Relaxed crystal structures

FeVO2(OH)2 (Pm), relaxed in r2SCAN+U:
{"group": "Pm", "cell": {"a": 4.98, "b": 3.001, "c": 4.451, "beta": 90.22}, "sites": [["V", "1a", 0, 0, 0.28], ["Fe", "1b", 0.5017, 0.5, 0.7227], ["O", "1a", 0.341, 0, 0.4967], ["O", "1a", 0.6468, 0, 0.0116], ["H", "1a", 0.5208, 0, 0.1856], ["O", "1b", 0.8482, 0.5, 0.5087], ["O", "1b", 0.1431, 0.5, 0.9994], ["H", "1b", 0.0213, 0.5, 0.8202]]}

Mg7MnV2O10 (C2/m), relaxed in r2SCAN+U:
{"group": "C2/m", "cell": {"a": 26.043, "b": 2.987, "c": 5.239, "beta": 109.28}, "sites": [["Mn", "2a", 0, 0, 0], ["V", "4i", 0.6005, 0, 0.0039], ["Mg", "4i", 0.2006, 0, 0.0027], ["Mg", "2d", 0, 0.5, 0.5], ["Mg", "4i", 0.1017, 0, 0.5066], ["Mg", "4i", 0.701, 0, 0.504], ["O", "4i", 0.5528, 0, 0.2707], ["O", "4i", 0.9502, 0, 0.2623], ["O", "4i", 0.1525, 0, 0.2623], ["O", "4i", 0.3482, 0, 0.2474], ["O", "4i", 0.7497, 0, 0.2491]]}

Mg3MnV2O6 (P2/m), relaxed in r2SCAN+U:
{"group": "P2/m", "cell": {"a": 7.408, "b": 3.008, "c": 5.295, "beta": 90.61}, "sites": [["Mn", "1a", 0, 0, 0], ["V", "2n", 0.331, 0.5, 0.166], ["Mg", "1f", 0, 0.5, 0.5], ["Mg", "2m", 0.3358, 0, 0.6652], ["O", "2m", 0.1644, 0, 0.3468], ["O", "2n", 0.1745, 0.5, 0.8182], ["O", "1h", 0.5, 0.5, 0.5], ["O", "1d", 0.5, 0, 0]]}

Mg6MnV2O9 (C2/m), relaxed in r2SCAN+U:
{"group": "C2/m", "cell": {"a": 15.758, "b": 2.995, "c": 7.364, "beta": 90.43}, "sites": [["Mn", "2a", 0, 0, 0], ["V", "4i", 0.5558, 0, 0.3303], ["Mg", "4i", 0.3312, 0, 0.0029], ["Mg", "4i", 0.2229, 0, 0.3327], ["Mg", "4i", 0.887, 0, 0.3367], ["O", "4i", 0.117, 0, 0.1629], ["O", "4i", 0.4384, 0, 0.175], ["O", "4i", 0.7773, 0, 0.1676], ["O", "4i", 0.6686, 0, 0.4997], ["O", "2c", 0, 0, 0.5]]}

Mg5MnV2O8 (Pm), relaxed in r2SCAN+U:
{"group": "Pm", "cell": {"a": 10.443, "b": 2.992, "c": 5.262, "beta": 109.25}, "sites": [["Mg", "1a", 0, 0, 0], ["V", "1b", 0.2494, 0.5, -0.0019], ["V", "1a", 0.4981, 0, -0.0001], ["Mn", "1b", 0.7474, 0.5, 0.0019], ["Mg", "1b", 0.0001, 0.5, 0.5007], ["Mg", "1a", 0.2469, 0, 0.4959], ["Mg", "1b", 0.4975, 0.5, 0.4986], ["Mg", "1a", 0.7512, 0, 0.5045], ["O", "1b", 0.1223, 0.5, 0.2505], ["O", "1a", 0.3756, 0, 0.2605], ["O", "1b", 0.6256, 0.5, 0.2672], ["O", "1a", 0.8803, 0, 0.2626], ["O", "1a", 0.121, 0, 0.7409], ["O", "1b", 0.3704, 0.5, 0.7352], ["O", "1a", 0.6185, 0, 0.734], ["O", "1b", 0.8777, 0.5, 0.7478]]}

Mg3V2O5 (C2/m), relaxed in HSE06:
{"group": "C2/m", "cell": {"a": 10.045, "b": 2.967, "c": 7.369, "beta": 119.71}, "sites": [["Mg", "2a", 0, 0, 0], ["Mg", "4i", 0.6005, 0, 0.4017], ["V", "4i", 0.2009, 0, 0.8017], ["O", "2c", 0, 0, 0.5], ["O", "4i", 0.4068, 0, 0.1013], ["O", "4i", 0.8033, 0, 0.6965]]}

Mg3V2O5 (Immm), relaxed in r2SCAN+U:
{"group": "Immm", "cell": {"a": 2.971, "b": 4.272, "c": 15.152}, "sites": [["Mg", "2a", 0, 0, 0], ["Mg", "4i", 0, 0, 0.402], ["V", "4i", 0, 0, 0.1999], ["O", "2d", 0.5, 0, 0.5], ["O", "4j", 0.5, 0, 0.0961], ["O", "4j", 0.5, 0, 0.305]]}
